Relaxed structures from a DFT study of Si2Cl6 adsorbed on a free monolayer of h-BN

They can include metastable forms and reference structures, such as a clean host or a free molecule. Learned potentials proposed many of the starting structures, and made any amorphous part.

A slab (B25Cl6N25Si2), relaxed in r2SCAN+rVV10 with the first atom held:
58
Lattice="12.5026 0 0 -6.2513 10.8276 0 0 0 21" pbc="T T F"
B 0 1.444 5.028
N 1.25 0.722 5.032
N 11.252 0.722 5.038
B 2.501 1.444 5.043
B 10.002 1.444 5.045
N 0 2.888 5.024
N 2.5 2.887 5.046
N 10.002 2.888 5.039
B -1.25 3.61 5.027
B 1.25 3.609 5.028
B 8.752 3.609 5.039
N -1.25 5.053 5.016
N 1.251 5.053 5.019
N 8.751 5.053 5.022
B -2.501 5.774 5.021
B 0 5.774 5.02
B 2.5 5.775 5.045
B 7.502 5.775 5.045
N -2.5 7.218 5.029
N 0 7.218 5.03
N 7.502 7.218 5.049
B -3.751 7.94 5.036
B -1.25 7.94 5.029
B 1.25 7.94 5.041
N -3.751 9.384 5.029
N -1.25 9.384 5.034
N 1.251 9.384 5.039
N 6.251 9.384 5.049
B -5.001 10.106 5.036
B -2.5 10.105 5.038
B 0 10.105 5.045
B 5.001 10.106 5.049
N 3.751 0.721 5.051
N 6.251 0.721 5.061
N 8.752 0.722 5.055
B 5.001 1.443 5.061
B 7.501 1.444 5.06
N 5.001 2.887 5.067
N 7.502 2.887 5.06
B 3.751 3.609 5.058
B 6.251 3.609 5.064
N 3.751 5.053 5.061
N 6.251 5.053 5.063
B 5.001 5.775 5.065
N 2.5 7.218 5.053
N 5.001 7.218 5.064
B 3.751 7.94 5.06
B 6.251 7.94 5.056
N 3.751 9.384 5.057
B 2.5 10.106 5.05
Cl 0.377 5.132 8.369
Cl -2.94 5.157 8.36
Cl -2.914 8.898 8.356
Cl 0.402 8.874 8.361
Si -1.279 5.838 9.317
Si -1.262 8.195 9.314
Cl -1.29 5.156 11.233
Cl -1.26 8.882 11.228

A slab (B25Cl6N25Si2), relaxed in r2SCAN+rVV10 with the first atom held:
58
Lattice="12.5026 0 0 -6.2513 10.8276 0 0 0 21" pbc="T T F"
B 0 1.444 5.028
N 1.25 0.722 5.038
N 3.751 0.722 5.039
N 6.251 0.722 5.033
N 8.752 0.723 5.031
N 11.252 0.723 5.035
B 2.501 1.444 5.038
B 5.001 1.444 5.035
B 7.502 1.444 5.021
B 10.002 1.445 5.025
N 0 2.887 5.009
N 2.5 2.888 5.037
N 5.001 2.888 5.034
N 7.501 2.888 5.002
N 10.002 2.888 5.004
B -1.25 3.609 5.006
B 1.25 3.609 5.024
B 3.751 3.61 5.037
B 6.252 3.609 5.019
B 8.752 3.609 5.003
N -1.25 5.053 5.006
N 1.25 5.053 5.027
N 3.751 5.053 5.037
N 6.252 5.053 5.024
N 8.752 5.053 5.004
B -2.501 5.776 5.002
B 0 5.775 5.013
B 2.5 5.775 5.034
B 5.001 5.775 5.033
B 7.502 5.775 5.011
N -2.501 7.219 5.001
N 0 7.219 5.006
N 2.501 7.219 5.036
N 5.001 7.219 5.036
N 7.501 7.219 5.006
B -3.751 7.94 5.012
B -1.25 7.94 5.012
B 1.25 7.941 5.025
B 3.751 7.941 5.04
B 6.251 7.941 5.026
N -3.751 9.384 5.029
N -1.25 9.384 5.028
N 1.25 9.384 5.034
N 3.751 9.384 5.042
N 6.251 9.384 5.036
B -5.001 10.106 5.036
B -2.501 10.106 5.034
B 0 10.106 5.033
B 2.501 10.106 5.038
B 5.001 10.106 5.04
Cl -0.857 3.151 8.346
Cl 8.329 3.169 8.339
Cl -0.839 6.892 8.34
Cl 8.348 6.91 8.338
Si 9.989 3.853 9.296
Si -2.501 6.21 9.294
Cl 9.982 3.169 11.211
Cl -2.498 6.895 11.208

A slab (B25Cl6N25Si2), relaxed in r2SCAN+rVV10 with the first atom held:
58
Lattice="12.5026 0 0 -6.2513 10.8276 0 0 0 21" pbc="T T F"
B 0 1.444 5.028
N 1.25 0.722 5.043
N 11.252 0.722 5.042
B 10.002 1.444 5.048
N 0 2.887 5.016
N 7.501 2.887 5.048
N 10.002 2.888 5.037
B -1.25 3.609 5.031
B 1.25 3.609 5.047
B 8.752 3.609 5.047
N -1.25 5.053 5.043
B -2.5 5.775 5.048
B 0 5.775 5.05
N 0 7.219 5.047
N 7.501 7.219 5.046
N 3.751 0.722 5.073
N 6.251 0.722 5.077
N 8.752 0.722 5.065
B 2.5 1.444 5.059
B 5.001 1.444 5.077
B 7.501 1.444 5.062
N 2.5 2.888 5.064
N 5.001 2.888 5.08
B 3.75 3.61 5.078
B 6.252 3.61 5.069
N 1.25 5.053 5.061
N 3.751 5.053 5.083
N 6.252 5.053 5.075
N 8.752 5.053 5.055
B 2.5 5.775 5.076
B 5.001 5.775 5.081
B 7.501 5.775 5.059
N -2.501 7.219 5.051
N 2.5 7.219 5.079
N 5.001 7.219 5.079
B -3.751 7.94 5.053
B -1.25 7.94 5.056
B 1.25 7.94 5.067
B 3.751 7.94 5.079
B 6.251 7.94 5.061
N -3.751 9.384 5.062
N -1.25 9.384 5.072
N 1.25 9.384 5.075
N 3.751 9.384 5.073
N 6.251 9.384 5.059
B -5.001 10.106 5.054
B -2.501 10.106 5.07
B 0 10.106 5.075
B 2.501 10.106 5.073
B 5.001 10.106 5.059
Cl -0.737 3.324 8.377
Cl 8.024 3.492 8.396
Cl -0.597 6.639 8.382
Cl 8.176 6.805 8.398
Si -1.353 5.009 9.335
Si 8.796 5.116 9.347
Cl -0.659 4.975 11.246
Cl 8.124 5.147 11.266

A slab (B25Cl6N25Si2), relaxed in r2SCAN+rVV10 with the first atom held:
58
Lattice="12.5026 0 0 -6.2513 10.8276 0 0 0 21" pbc="T T F"
B 0 1.444 5.028
N 1.25 0.723 5.046
N 11.252 0.723 5.042
B 10.002 1.445 5.044
N 0 2.888 5.015
N 7.501 2.888 5.04
N 10.002 2.888 5.027
B -1.251 3.61 5.022
B 1.25 3.61 5.045
B 8.752 3.61 5.034
N -1.251 5.053 5.034
N 8.752 5.053 5.035
B -2.501 5.775 5.036
N -2.5 7.22 5.039
N 3.751 0.723 5.071
N 6.251 0.723 5.076
N 8.752 0.723 5.063
B 2.501 1.444 5.059
B 5.001 1.444 5.074
B 7.502 1.444 5.059
N 2.5 2.888 5.062
N 5.001 2.888 5.076
B 3.751 3.61 5.077
B 6.252 3.61 5.063
N 1.25 5.053 5.065
N 3.751 5.053 5.087
N 6.252 5.053 5.073
B -0.001 5.775 5.058
B 2.5 5.775 5.084
B 5.001 5.775 5.087
B 7.502 5.775 5.06
N 0 7.219 5.072
N 2.5 7.219 5.093
N 5.001 7.219 5.091
N 7.502 7.219 5.068
B -3.751 7.941 5.057
B -1.25 7.941 5.061
B 1.25 7.941 5.086
B 3.751 7.941 5.092
B 6.252 7.941 5.079
N -3.751 9.384 5.066
N -1.25 9.384 5.075
N 1.25 9.384 5.086
N 3.751 9.385 5.083
N 6.251 9.384 5.07
B -5.001 10.106 5.061
B -2.501 10.106 5.07
B 0 10.106 5.08
B 2.501 10.107 5.079
B 5.001 10.106 5.067
Cl -0.501 3.182 8.293
Cl 7.906 3.627 8.361
Cl -2.971 6.528 8.354
Si 9.089 4.873 9.451
Si -1.439 3.768 10
Cl -0.233 5.028 11.045
Cl 10.627 2.136 11.132
Cl 8.121 5.421 11.153
